Relaxed point defects in Mg2GeS4 (Pnma)

Each is one defect in a periodic cell, named by the atoms that it adds and removes. Nearby atoms may have rearranged, and its site needn't be the most stable one. Unless it was free, the lattice is the bulk crystal's, which may come from another functional.

Li in place of one Mg atom (Ge16LiMg31S64, charge -1), relaxed in r2SCAN:
112
Lattice="0 -7.4636 -12.0466 0 7.4636 -12.0466 12.8275 -7.4636 0" pbc="T T T"
Ge 1.126 -1.832 -21.619
Mg 6.413 -3.733 -21.09
Ge 11.672 -5.583 -20.575
S 7.593 -1.869 -19.743
S 10.675 -7.321 -19.563
S 4.271 -3.859 -19.586
S 10.678 -3.848 -19.554
S 4.28 0.126 -19.572
S 0.873 1.875 -19.607
S 7.295 -5.599 -19.539
S 1.179 -1.871 -19.408
Ge 5.267 -5.595 -18.594
Mg 3.433 -1.862 -18.101
Mg 0.002 -0.004 -18.084
Mg 9.384 -5.595 -18.045
Ge 7.55 -1.865 -17.549
S 11.646 -5.604 -16.724
S 8.559 -7.599 -16.552
S 2.149 -3.589 -16.571
S 8.552 -3.598 -16.556
S 5.524 -1.866 -16.598
S 2.142 -0.12 -16.567
S 11.945 -9.326 -16.529
S 5.222 -5.599 -16.4
Ge 1.144 -1.86 -15.578
Mg 6.413 -7.465 -15.056
Mg 2.928 -5.602 -15.076
Mg 6.411 -3.732 -15.058
Mg 6.417 0.002 -15.053
Mg 2.954 1.876 -15.079
Mg 9.878 -9.35 -15.02
Mg 9.878 -1.837 -15.03
Ge 11.684 -5.594 -14.532
S 7.6 -9.331 -13.716
S 7.592 -1.869 -13.714
S 4.28 -7.333 -13.565
S 0.891 -5.592 -13.603
S 4.274 -3.86 -13.558
S 10.67 -3.863 -13.554
S 4.267 0.132 -13.559
S 10.629 0.14 -13.577
S 0.877 1.876 -13.576
S 4.268 3.606 -13.556
S 10.696 -11.33 -13.549
S 10.686 -7.335 -13.546
S 7.302 -5.598 -13.523
S 7.296 1.866 -13.513
S 1.181 -1.867 -13.385
S 1.179 5.62 -13.399
Ge 5.273 -5.6 -12.575
Ge 5.271 1.87 -12.573
Mg 3.401 -9.309 -12.061
Mg 3.445 -1.867 -12.072
Li 0.003 -7.459 -12.042
Mg 9.381 -5.598 -12.021
Mg 0.009 -3.786 -12.048
Mg 12.817 -3.676 -12.047
Mg 0 0 -12.047
Mg 9.426 1.842 -12.033
Ge 7.556 -9.336 -11.52
Ge 7.553 -1.865 -11.519
S 11.648 -13.084 -10.695
S 11.646 -5.597 -10.709
S 5.53 -9.332 -10.581
S 5.524 -1.868 -10.57
S 8.559 -11.072 -10.538
S 11.95 -9.339 -10.518
S 2.198 -7.604 -10.517
S 8.559 -7.597 -10.535
S 2.156 -3.602 -10.54
S 8.552 -3.605 -10.536
S 11.936 -1.872 -10.49
S 2.141 -0.129 -10.547
S 8.547 -0.133 -10.528
S 2.13 3.866 -10.544
S 5.235 -5.597 -10.38
S 5.226 1.865 -10.377
Ge 1.142 -1.871 -9.562
Mg 2.948 -5.628 -9.064
Mg 2.948 1.885 -9.073
Mg 9.872 -9.341 -9.015
Mg 6.409 -7.468 -9.041
Mg 6.416 -3.734 -9.036
Mg 9.899 -1.864 -9.017
Mg 6.413 -0.001 -9.037
Ge 11.682 -5.605 -8.516
S 7.604 -1.867 -7.694
S 0.881 1.861 -7.564
S 10.684 -7.345 -7.527
S 7.302 -5.6 -7.496
S 4.274 -3.868 -7.538
S 10.677 -3.876 -7.522
S 4.267 0.134 -7.541
S 1.18 -1.861 -7.37
Ge 5.277 -5.601 -6.544
Mg 12.824 -7.461 -6.009
Mg 9.394 -5.604 -5.993
Mg -0.001 -3.732 -6.023
Mg 3.442 -1.87 -6.049
Mg -0.001 3.731 -6.023
Ge 7.56 -1.87 -5.499
S 11.648 -5.594 -4.685
S 5.532 -1.867 -4.554
S 11.954 -9.34 -4.487
S 8.546 -7.592 -4.522
S 2.148 -3.617 -4.539
S 8.556 -3.606 -4.508
S 2.151 -0.144 -4.531
S 5.233 -5.598 -4.351
Ge 1.155 -1.881 -3.519
Mg 6.413 -3.733 -3.004
Ge 11.701 -5.632 -2.474

Li in place of one Mg atom (Ge16LiMg31S64, charge +1), relaxed in r2SCAN:
112
Lattice="0 -7.4636 -12.0466 0 7.4636 -12.0466 12.8275 -7.4636 0" pbc="T T T"
Mg 9.241 -5.494 -23.884
Ge 1.143 -1.853 -21.647
Mg 6.421 -3.727 -21.03
Ge 11.649 -5.625 -20.602
S 7.619 -1.843 -19.727
S 0.864 1.825 -19.673
S 10.667 -7.357 -19.585
S 7.279 -5.621 -19.561
S 4.252 -3.863 -19.601
S 10.656 -3.897 -19.6
S 4.282 0.141 -19.572
S 1.197 -1.883 -19.446
Ge 5.245 -5.611 -18.623
Mg 12.815 -7.489 -18.107
Mg 9.367 -5.645 -18.079
Mg 3.445 -1.848 -18.115
Ge 7.537 -1.862 -17.543
S 11.635 -5.617 -16.76
S 11.942 -9.376 -16.552
S 8.554 -7.614 -16.566
S 8.48 -3.668 -16.61
S 2.16 -3.587 -16.602
S 5.517 -1.853 -16.595
S 2.117 -0.111 -16.584
S 5.222 -5.621 -16.427
Ge 1.143 -1.866 -15.606
Mg 9.833 -2.089 -15.194
Mg 9.871 -9.362 -15.081
Mg 6.416 -7.493 -15.076
Mg 2.999 -5.568 -15.138
Mg 6.39 -3.736 -15.063
Mg 6.403 0.003 -15.054
Mg 2.931 1.86 -15.069
Ge 11.671 -5.638 -14.57
S 11.397 -0.465 -13.788
S 7.64 -9.356 -13.706
S 7.631 -1.857 -13.746
S 10.64 -11.698 -13.61
S 4.266 -7.391 -13.57
S 10.704 -7.387 -13.574
S 1.042 -5.541 -13.562
S 4.279 -3.882 -13.57
S 10.59 -3.938 -13.601
S 4.25 0.148 -13.568
S 0.848 1.977 -13.583
S 4.252 3.645 -13.553
S 0.371 6.001 -13.634
S 7.272 -5.627 -13.545
S 7.283 1.874 -13.497
S 1.157 -1.87 -13.414
Ge 5.255 -5.633 -12.578
Ge 5.242 1.884 -12.573
Mg 12.805 -11.225 -12.066
Mg 9.332 -5.633 -12.051
Mg 3.439 -1.879 -12.097
Mg 0.013 0.013 -12.08
Mg 12.654 -3.716 -11.982
Mg 3.618 -9.304 -11.918
Li 0.204 -7.203 -11.659
Ge 7.561 -1.882 -11.553
Ge 7.587 -9.3 -11.516
S 11.564 -13.048 -10.737
S 11.592 -5.62 -10.739
S 2.094 3.897 -10.702
S 11.944 -9.329 -10.554
S 2.142 -3.62 -10.587
S 8.558 -3.61 -10.556
S 5.533 -1.866 -10.609
S 2.145 -0.133 -10.597
S 8.574 -0.147 -10.568
S 8.564 -11.017 -10.477
S 5.597 -9.317 -10.503
S 2.268 -7.632 -10.521
S 8.576 -7.572 -10.529
S 11.943 -1.81 -10.498
S 5.241 -5.606 -10.385
S 5.233 1.89 -10.384
Ge 1.149 -1.878 -9.617
Mg 2.981 -5.602 -9.073
Mg 6.401 -0.011 -9.057
Mg 2.96 1.885 -9.143
Mg 9.906 -9.316 -9.003
Mg 6.442 -7.431 -8.998
Mg 6.413 -3.725 -9.049
Mg 9.88 -1.881 -9.022
Ge 11.656 -5.565 -8.551
S 7.593 -1.869 -7.714
S 0.882 1.892 -7.66
S 10.669 -7.306 -7.563
S 4.245 0.127 -7.573
S 7.297 -5.57 -7.475
S 4.262 -3.86 -7.54
S 10.677 -3.861 -7.507
S 1.199 -1.894 -7.429
Ge 5.266 -5.585 -6.534
Mg 0.017 0.008 -6.199
Mg 0 -3.792 -6.138
Mg 3.462 -1.858 -6.082
Mg 0.031 3.724 -6.064
Mg 9.379 -5.612 -5.986
Ge 7.551 -1.878 -5.52
S 11.814 -9.371 -4.797
S 11.711 -5.667 -4.714
S 5.527 -1.879 -4.565
S 2.099 -0.106 -4.611
S 8.579 -7.617 -4.481
S 2.093 -3.565 -4.497
S 8.55 -3.613 -4.511
S 5.205 -5.587 -4.338
Ge 0.948 -1.809 -3.786
Mg 6.407 -3.73 -3.013
Ge 11.958 -5.725 -2.544

Li in place of one Mg atom (Ge16LiMg31S64, atomic moments summing to 0.7 μB), relaxed in r2SCAN:
112
Lattice="0 -7.4636 -12.0466 0 7.4636 -12.0466 12.8275 -7.4636 0" pbc="T T T"
Ge 1.139 -1.858 -21.6
Mg 6.409 -3.73 -21.084
Ge 11.669 -5.581 -20.574
S 7.591 -1.865 -19.742
S 10.678 -7.321 -19.566
S 4.271 -3.861 -19.581
S 10.679 -3.848 -19.558
S 4.276 0.13 -19.578
S 0.871 1.873 -19.612
S 7.296 -5.598 -19.543
S 1.181 -1.867 -19.403
Ge 5.271 -5.598 -18.593
Mg 12.825 -7.46 -18.075
Mg 3.444 -1.865 -18.096
Mg 9.38 -5.594 -18.046
Ge 7.55 -1.865 -17.55
S 11.644 -5.599 -16.726
S 8.558 -7.594 -16.559
S 2.144 -3.599 -16.567
S 8.552 -3.599 -16.559
S 5.525 -1.866 -16.598
S 2.14 -0.131 -16.564
S 11.943 -9.328 -16.529
S 5.231 -5.598 -16.4
Ge 1.139 -1.867 -15.575
Mg 6.416 -7.463 -15.061
Mg 2.954 -5.61 -15.096
Mg 6.413 -3.732 -15.06
Mg 6.415 0.001 -15.056
Mg 2.961 1.869 -15.086
Mg 9.868 -9.332 -15.031
Mg 9.879 -1.868 -15.042
Ge 11.686 -5.6 -14.536
S 7.598 -9.328 -13.718
S 7.601 -1.865 -13.717
S 10.687 -11.327 -13.552
S 4.274 -7.334 -13.563
S 0.883 -5.573 -13.609
S 4.265 -3.866 -13.556
S 10.683 -3.864 -13.55
S 4.273 0.128 -13.558
S 10.65 0.142 -13.577
S 0.884 1.862 -13.587
S 4.275 3.597 -13.56
S 10.685 -7.335 -13.545
S 7.297 -5.595 -13.517
S 7.307 1.863 -13.509
S 1.177 -1.883 -13.382
S 1.183 5.626 -13.395
Ge 5.27 -5.602 -12.57
Ge 5.275 1.863 -12.569
Mg 3.418 -9.327 -12.093
Mg 3.445 -1.864 -12.073
Mg 0.014 3.77 -12.081
Mg 12.812 -11.232 -12.013
Li 0.002 -7.46 -12.043
Mg 9.381 -5.599 -12.021
Mg 0 0.001 -12.047
Mg 9.408 1.863 -12.001
Ge 7.551 -9.327 -11.525
Ge 7.556 -1.862 -11.524
S 11.644 -13.088 -10.698
S 11.65 -5.579 -10.712
S 5.52 -9.327 -10.585
S 5.529 -1.868 -10.577
S 8.552 -11.06 -10.534
S 11.942 -9.325 -10.507
S 2.177 -7.605 -10.516
S 8.553 -7.592 -10.536
S 2.144 -3.598 -10.543
S 8.561 -3.597 -10.538
S 11.943 -1.889 -10.485
S 2.142 -0.128 -10.548
S 8.552 -0.13 -10.531
S 2.14 3.865 -10.542
S 5.226 -5.599 -10.377
S 5.228 1.865 -10.376
Ge 1.14 -1.862 -9.557
Mg 2.948 -5.596 -9.052
Mg 2.958 1.869 -9.063
Mg 9.865 -9.332 -9.008
Mg 6.411 -7.465 -9.038
Mg 6.414 -3.732 -9.034
Mg 9.872 -1.853 -8.998
Mg 6.41 0 -9.033
Ge 11.687 -5.595 -8.519
S 7.595 -1.865 -7.693
S 0.883 1.865 -7.564
S 10.686 -7.331 -7.53
S 7.301 -5.597 -7.496
S 4.275 -3.864 -7.535
S 10.682 -3.863 -7.526
S 4.269 0.131 -7.535
S 1.183 -1.864 -7.367
Ge 5.276 -5.598 -6.544
Mg 9.383 -5.598 -5.998
Mg -0.001 -3.732 -6.023
Mg 3.447 -1.87 -6.048
Mg 0.002 -0.003 -6.019
Mg 0 3.732 -6.024
Ge 7.555 -1.865 -5.5
S 11.646 -5.596 -4.69
S 5.53 -1.866 -4.55
S 11.956 -9.336 -4.482
S 8.551 -7.593 -4.516
S 2.148 -3.615 -4.535
S 8.556 -3.602 -4.513
S 2.149 -0.141 -4.528
S 5.236 -5.598 -4.352
Ge 1.158 -1.882 -3.519
Mg 6.418 -3.733 -3.01
Ge 11.687 -5.604 -2.493

Tl in place of one Mg atom (Ge8Mg15S32Tl, charge +1), loosely relaxed in r2SCAN:
56
Lattice="0 7.4636 -6.0233 0 7.4636 6.0233 12.8275 0 0" pbc="T T T"
S 2.12 7.288 -4.579
S 11.922 5.603 -4.483
S 8.575 7.331 -4.517
S 5.304 9.33 -4.373
Ge 1.115 5.556 -3.537
Tl 2.909 9.333 -3.075
Mg 9.848 5.586 -2.983
Mg 6.475 7.451 -3.014
Ge 11.624 9.331 -2.496
S 7.596 5.59 -1.669
S 7.31 1.866 -1.497
S 4.265 3.6 -1.517
S 10.675 3.603 -1.505
S 4.331 7.582 -1.495
S 10.664 7.588 -1.501
S 0.827 9.332 -1.497
S 7.34 9.329 -1.478
S 4.336 11.082 -1.492
S 10.661 11.072 -1.5
S 1.2 5.618 -1.35
S 1.198 13.044 -1.35
Ge 5.287 1.866 -0.562
Ge 5.343 9.331 -0.499
Mg 9.372 1.866 0.02
Mg 12.786 3.746 -0.031
Mg 3.483 5.607 -0.032
Mg 12.781 7.44 0.012
Mg 12.781 11.222 0.013
Mg 3.483 13.054 -0.033
Mg 9.379 9.33 0.052
Ge 7.56 5.601 0.525
Ge 7.559 13.062 0.525
S 11.652 1.868 1.341
S 11.644 9.332 1.336
S 2.122 3.909 1.443
S 8.573 3.867 1.505
S 5.531 5.593 1.475
S 11.922 5.595 1.539
S 2.13 7.347 1.483
S 8.553 7.337 1.514
S 2.133 11.314 1.482
S 8.55 11.325 1.513
S 5.53 13.071 1.476
S 5.232 9.331 1.678
Ge 1.113 5.641 2.487
Mg 6.476 3.746 3.008
Mg 9.848 5.611 3.04
Mg 6.417 7.461 3.007
Mg 2.944 9.331 2.99
Mg 6.417 11.2 3.006
Ge 11.678 9.331 3.532
S 7.595 5.608 4.354
S 4.263 7.598 4.505
S 10.677 7.594 4.516
S 0.874 9.332 4.489
Mg 12.786 7.454 5.993

Tl in place of one Mg atom (Ge8Mg15S32Tl, atomic moments summing to 0.7 μB), relaxed in r2SCAN:
56
Lattice="0 7.4636 -6.0233 0 7.4636 6.0233 12.8275 0 0" pbc="T T T"
S 2.099 7.203 -4.651
S 5.527 5.623 -4.53
S 11.887 5.582 -4.5
S 8.587 7.318 -4.517
S 5.426 9.332 -4.399
Ge 1.097 5.534 -3.575
Tl 2.911 9.336 -3.093
Mg 6.401 3.739 -3.018
Mg 9.843 5.58 -2.984
Mg 6.486 7.453 -3.001
Ge 11.593 9.333 -2.476
S 7.604 5.574 -1.665
S 4.275 3.601 -1.507
S 10.664 3.609 -1.491
S 10.611 7.583 -1.502
S 7.355 9.33 -1.476
S 10.609 11.082 -1.501
S 1.176 5.628 -1.388
S 4.421 7.533 -1.445
S 0.739 9.333 -1.447
S 4.427 11.134 -1.44
S 1.176 13.037 -1.388
Ge 5.322 1.868 -0.558
Ge 5.348 9.331 -0.495
Mg 9.367 1.868 0.033
Mg 12.787 3.768 -0.032
Mg 3.464 5.645 -0.034
Mg 12.743 7.454 -0.003
Mg 12.744 11.213 -0.004
Mg 3.46 13.015 -0.028
Mg 9.359 9.332 0.058
Ge 7.547 5.601 0.527
Ge 7.545 13.065 0.527
S 11.649 1.871 1.353
S 2.1 3.999 1.368
S 11.604 9.335 1.361
S 8.587 3.883 1.506
S 5.528 5.58 1.493
S 11.887 5.619 1.522
S 8.536 7.34 1.515
S 2.097 7.404 1.48
S 2.1 11.26 1.478
S 8.533 11.326 1.514
S 5.235 9.332 1.689
Ge 1.097 5.665 2.448
Mg 6.488 3.747 3.022
Mg 9.844 5.623 3.04
Mg 6.4 7.462 3.006
Mg 2.945 9.33 3.004
Ge 11.662 9.334 3.549
S 7.604 5.629 4.358
S 4.273 7.6 4.517
S 10.668 7.593 4.53
S 0.86 9.333 4.499
S 7.336 9.332 4.498
Mg 12.79 7.436 5.994

Tl in place of one Mg atom (Ge8Mg15S32Tl, charge -1), relaxed in r2SCAN:
56
Lattice="0 7.4636 -6.0233 0 7.4636 6.0233 12.8275 0 0" pbc="T T T"
S 2.084 7.129 -4.725
S 5.544 5.644 -4.51
S 8.634 7.29 -4.515
S 5.624 9.333 -4.423
Ge 1.095 5.509 -3.624
Tl 2.971 9.337 -3.129
Mg 9.862 5.558 -2.993
Mg 6.532 7.446 -2.978
Mg 6.534 11.218 -2.978
Ge 11.585 9.329 -2.47
S 7.637 5.55 -1.66
S 4.303 3.593 -1.488
S 10.67 3.604 -1.494
S 10.592 7.568 -1.515
S 7.393 9.33 -1.472
S 10.592 11.09 -1.514
S 1.166 5.628 -1.437
S 4.547 7.475 -1.38
S 0.691 9.329 -1.431
S 4.552 11.192 -1.375
S 1.171 13.03 -1.438
Ge 5.384 1.868 -0.547
Ge 5.375 9.332 -0.49
Mg 9.368 1.866 0.043
Mg 12.794 3.786 -0.044
Mg 3.456 5.688 -0.031
Mg 12.738 7.46 -0.032
Mg 12.74 11.198 -0.033
Mg 3.455 12.981 -0.029
Mg 9.374 9.33 0.054
Ge 7.553 5.601 0.532
Ge 7.553 13.063 0.533
S 11.649 1.866 1.349
S 2.087 4.072 1.288
S 11.596 9.33 1.367
S 8.635 3.909 1.506
S 5.544 5.557 1.513
S 11.872 5.641 1.495
S 8.533 7.351 1.512
S 2.091 7.453 1.466
S 2.095 11.209 1.464
S 8.529 11.311 1.51
S 11.87 13.016 1.493
S 5.255 9.33 1.703
Ge 1.098 5.686 2.398
Mg 9.864 5.638 3.031
Mg 6.401 7.458 3.004
Mg 2.961 9.331 3.016
Mg 6.4 11.203 3.003
Ge 11.672 9.331 3.549
S 7.639 5.651 4.364
S 4.3 7.606 4.536
S 10.674 7.592 4.527
S 0.865 9.33 4.505
S 7.379 9.331 4.457
Mg 12.796 7.41 5.979

P in place of one S atom (Ge8Mg16PS31, charge +3), relaxed in r2SCAN:
56
Lattice="0 7.4636 -6.0233 0 7.4636 6.0233 12.8275 0 0" pbc="T T T"
Mg 0.08 7.501 -5.97
S 8.084 7.818 -4.688
S 11.971 5.639 -4.458
S 5.424 5.75 -4.503
S 2.181 7.379 -4.486
Ge 1.179 5.61 -3.508
Mg 2.706 9.331 -2.906
Mg 10.092 5.509 -2.821
Mg 6.345 7.317 -2.61
Mg 6.351 11.362 -2.61
Ge 11.618 9.33 -2.493
S 7.645 5.469 -1.681
S 4.418 3.594 -1.508
S 10.802 3.599 -1.461
S 4.176 7.618 -1.512
S 10.595 7.602 -1.506
S 0.769 9.329 -1.455
S 4.18 11.051 -1.517
S 10.591 11.054 -1.504
S 1.18 5.599 -1.317
S 7.247 9.335 -1.342
S 1.178 13.058 -1.316
Ge 5.623 1.858 -0.844
Ge 5.165 9.336 -0.497
Mg 9.51 1.871 -0.24
Mg 3.368 5.564 -0.018
Mg 12.789 7.437 0.042
Mg 9.39 9.324 0.026
Mg 12.79 11.219 0.042
Mg 3.37 13.102 -0.022
Mg 0.082 3.695 0.054
Ge 7.358 5.453 0.481
Ge 7.368 13.201 0.481
S 11.61 1.868 1.347
P 6.494 1.844 1.352
S 8.06 3.369 1.363
S 11.582 9.33 1.364
S 2.183 3.818 1.537
S 5.418 5.469 1.521
S 8.621 6.954 1.468
S 2.141 7.324 1.522
S 2.148 11.336 1.518
S 8.618 11.693 1.471
S 11.969 5.553 1.565
S 5.207 9.335 1.663
Ge 1.176 5.583 2.517
Mg 6.425 7.426 2.851
Mg 6.416 11.243 2.86
Mg 2.982 9.33 3.001
Mg 10.094 5.683 3.206
Ge 11.802 9.33 3.539
S 7.559 9.332 4.076
S 7.65 5.735 4.343
S 4.413 7.595 4.498
S 0.972 9.33 4.513
S 10.803 7.599 4.562

P in place of one S atom (Ge8Mg16PS31, charge +2, atomic moments summing to 0.5 μB), relaxed in r2SCAN:
56
Lattice="0 7.4636 -6.0233 0 7.4636 6.0233 12.8275 0 0" pbc="T T T"
Mg 0.036 7.48 -5.993
S 7.969 7.874 -4.696
P 6.175 9.028 -4.582
S 11.977 5.634 -4.451
S 5.416 5.666 -4.495
S 2.183 7.38 -4.508
Ge 1.195 5.613 -3.518
Mg 2.738 9.327 -2.901
Mg 10.066 5.512 -2.828
Mg 6.492 11.243 -2.84
Mg 6.288 7.232 -2.574
Ge 11.627 9.346 -2.485
S 7.701 5.489 -1.665
S 4.268 11.052 -1.609
S 4.365 3.563 -1.493
S 10.799 3.597 -1.48
S 4.151 7.621 -1.469
S 10.62 7.603 -1.513
S 0.789 9.327 -1.458
S 10.63 11.07 -1.474
S 7.27 9.284 -1.384
S 1.207 5.591 -1.326
S 1.171 13.05 -1.323
Ge 5.513 1.801 -0.772
Ge 5.206 9.355 -0.52
Mg 9.443 1.993 -0.142
Mg 3.396 13.079 -0.071
Mg 0.068 3.692 0.034
Mg 3.423 5.542 0.009
Mg 12.795 7.431 0.027
Mg 9.385 9.331 0.042
Mg 12.794 11.215 0.044
Ge 7.574 5.535 0.535
Ge 7.366 13.202 0.486
S 11.621 1.854 1.35
S 5.539 5.478 1.45
S 11.611 9.329 1.364
S 2.172 3.814 1.534
S 8.535 3.78 1.524
S 2.145 7.31 1.513
S 8.594 7.26 1.491
S 2.157 11.336 1.499
S 8.618 11.681 1.471
S 11.96 5.557 1.552
S 5.205 9.361 1.65
Ge 1.158 5.583 2.508
Mg 6.4 7.433 2.859
Mg 6.437 11.213 2.921
Mg 2.968 9.327 2.989
Mg 9.939 5.623 3.085
Ge 11.749 9.288 3.547
S 7.48 9.328 4.203
S 7.59 5.696 4.349
S 4.342 7.555 4.436
S 0.938 9.304 4.499
S 10.711 7.589 4.565

P in place of one S atom (Ge8Mg16PS31, charge +1), relaxed in r2SCAN:
56
Lattice="0 7.4636 -6.0233 0 7.4636 6.0233 12.8275 0 0" pbc="T T T"
Mg 0.06 7.502 -5.984
S 5.587 5.707 -4.586
S 11.982 5.628 -4.464
S 8.722 7.244 -4.518
S 2.175 7.392 -4.486
Ge 1.173 5.614 -3.513
Mg 9.916 5.534 -2.966
Mg 6.579 7.515 -3.001
Mg 2.805 9.358 -2.897
Mg 6.136 11.471 -2.694
Ge 11.64 9.314 -2.475
S 7.578 5.554 -1.681
S 4.336 3.646 -1.587
S 4.303 7.628 -1.641
S 0.93 1.894 -1.524
S 10.653 7.582 -1.473
S 0.813 9.332 -1.468
S 10.633 11.056 -1.503
S 10.695 3.596 -1.446
S 7.283 9.427 -1.419
S 4.119 11.05 -1.406
S 1.175 5.614 -1.319
S 1.216 13.075 -1.323
Ge 5.465 1.933 -0.667
Ge 5.246 9.31 -0.532
Mg 9.391 1.701 -0.09
Mg 3.42 5.593 -0.098
Mg 0.032 3.72 0.033
Mg 12.797 7.453 0.048
Mg 9.361 9.285 0.039
Mg 12.818 11.226 0.028
Mg 3.461 13.149 0.019
Ge 7.366 5.43 0.493
Ge 7.621 13.052 0.519
S 7.86 3.265 1.319
S 11.619 1.885 1.357
S 11.619 9.336 1.367
P 6.021 2.177 1.532
S 2.188 3.831 1.516
S 5.405 5.68 1.489
S 8.633 6.978 1.469
S 2.148 7.339 1.501
S 8.572 11.294 1.494
S 2.168 11.361 1.516
S 11.974 5.566 1.579
S 5.222 9.32 1.645
Ge 1.196 5.59 2.505
Mg 6.455 7.483 2.932
Mg 6.404 11.235 2.902
Mg 2.994 9.346 2.997
Mg 10.026 5.675 3.194
Ge 11.736 9.367 3.553
S 7.673 5.65 4.333
S 7.435 9.326 4.272
S 4.338 7.647 4.53
S 10.788 7.596 4.545

P in place of one S atom (Ge16Mg32PS63, charge -1), relaxed in r2SCAN:
112
Lattice="0 -7.4636 -12.0466 0 7.4636 -12.0466 12.8275 -7.4636 0" pbc="T T T"
Mg 0.008 -0.004 -24.081
Ge 1.14 -1.881 -21.61
Mg 6.422 -3.733 -21.082
Ge 11.691 -5.598 -20.552
S 7.597 -1.859 -19.74
S 10.688 -7.337 -19.568
S 7.305 -5.599 -19.551
S 4.272 -3.861 -19.583
S 10.688 -3.86 -19.567
S 0.89 1.865 -19.614
S 4.267 0.118 -19.516
S 1.184 -1.874 -19.412
Ge 5.275 -5.599 -18.602
Mg 3.459 -1.863 -18.078
Mg 0.011 -0.003 -18.072
Mg 9.378 -5.598 -18.043
Ge 7.558 -1.87 -17.547
S 11.649 -5.599 -16.728
S 8.564 -7.59 -16.561
S 2.134 -3.605 -16.567
S 8.564 -3.606 -16.562
S 5.541 -1.875 -16.584
S 2.138 -0.132 -16.553
S 11.939 -9.332 -16.532
S 5.238 -5.599 -16.422
Ge 1.136 -1.869 -15.576
Mg 2.999 -5.598 -15.056
Mg 2.977 1.866 -15.073
Mg 9.86 -9.326 -15.031
Mg 6.414 -7.451 -15.038
Mg 6.414 -3.746 -15.039
Mg 9.861 -1.871 -15.031
Mg 6.414 -0.005 -15.048
Ge 11.689 -5.598 -14.535
S 7.607 -9.337 -13.712
S 7.607 -1.861 -13.712
S 4.284 -7.335 -13.601
S 10.69 -7.335 -13.55
S 0.886 -5.598 -13.58
S 7.294 -5.598 -13.558
S 4.285 -3.861 -13.601
S 0.887 1.865 -13.583
S 10.687 -11.328 -13.54
S 10.69 -3.863 -13.549
S 4.271 0.127 -13.545
S 10.687 0.13 -13.541
S 7.298 1.865 -13.509
S 4.271 3.603 -13.545
S 1.178 -1.865 -13.384
S 1.178 5.597 -13.385
Ge 5.271 1.865 -12.561
Ge 5.269 -5.598 -12.491
Mg 3.474 -9.281 -12.089
Mg 3.474 -1.916 -12.088
Mg 12.824 -7.459 -12.043
Mg 9.322 -5.598 -12.046
Mg 0.009 -3.729 -12.034
Mg 12.825 -3.737 -12.044
Mg 9.376 1.865 -12.012
Ge 7.563 -9.342 -11.518
Ge 7.562 -1.854 -11.518
S 11.649 -13.062 -10.699
S 11.622 -5.598 -10.706
S 5.541 -9.375 -10.579
S 5.541 -1.821 -10.578
S 2.148 -0.122 -10.561
S 2.148 3.855 -10.56
S 8.568 -11.08 -10.526
S 11.937 -9.318 -10.507
S 2.137 -7.614 -10.535
S 8.591 -7.621 -10.547
S 2.136 -3.58 -10.535
S 8.59 -3.574 -10.547
S 11.937 -1.878 -10.508
S 8.568 -0.116 -10.525
S 5.233 1.865 -10.37
P 5.22 -5.597 -10.314
Ge 1.14 -1.849 -9.563
Mg 6.396 -7.434 -9.068
Mg 3.01 -5.601 -9.081
Mg 6.396 -3.762 -9.067
Mg 2.966 1.866 -9.068
Mg 9.861 -9.329 -9.013
Mg 9.861 -1.868 -9.013
Mg 6.422 0 -9.035
Ge 11.682 -5.599 -8.512
S 7.597 -1.874 -7.692
S 0.883 1.865 -7.568
S 10.684 -7.332 -7.517
S 10.684 -3.866 -7.517
S 4.267 -3.849 -7.469
S 4.271 0.127 -7.537
S 7.311 -5.599 -7.441
S 1.185 -1.859 -7.365
Ge 5.277 -5.597 -6.523
Mg 9.366 -5.599 -5.981
Mg 0.011 -3.73 -6.026
Mg 3.459 -1.869 -6.031
Mg 0.001 -0.001 -6.026
Mg 0.001 3.731 -6.025
Ge 7.557 -1.861 -5.499
S 11.646 -5.599 -4.675
S 11.939 -9.327 -4.486
S 8.562 -7.603 -4.502
S 2.138 -3.6 -4.507
S 8.561 -3.593 -4.502
S 5.541 -1.857 -4.537
S 2.133 -0.126 -4.521
S 5.24 -5.599 -4.32
Ge 1.136 -1.862 -3.53
Mg 6.414 -3.728 -3.002
Ge 11.69 -5.599 -2.48
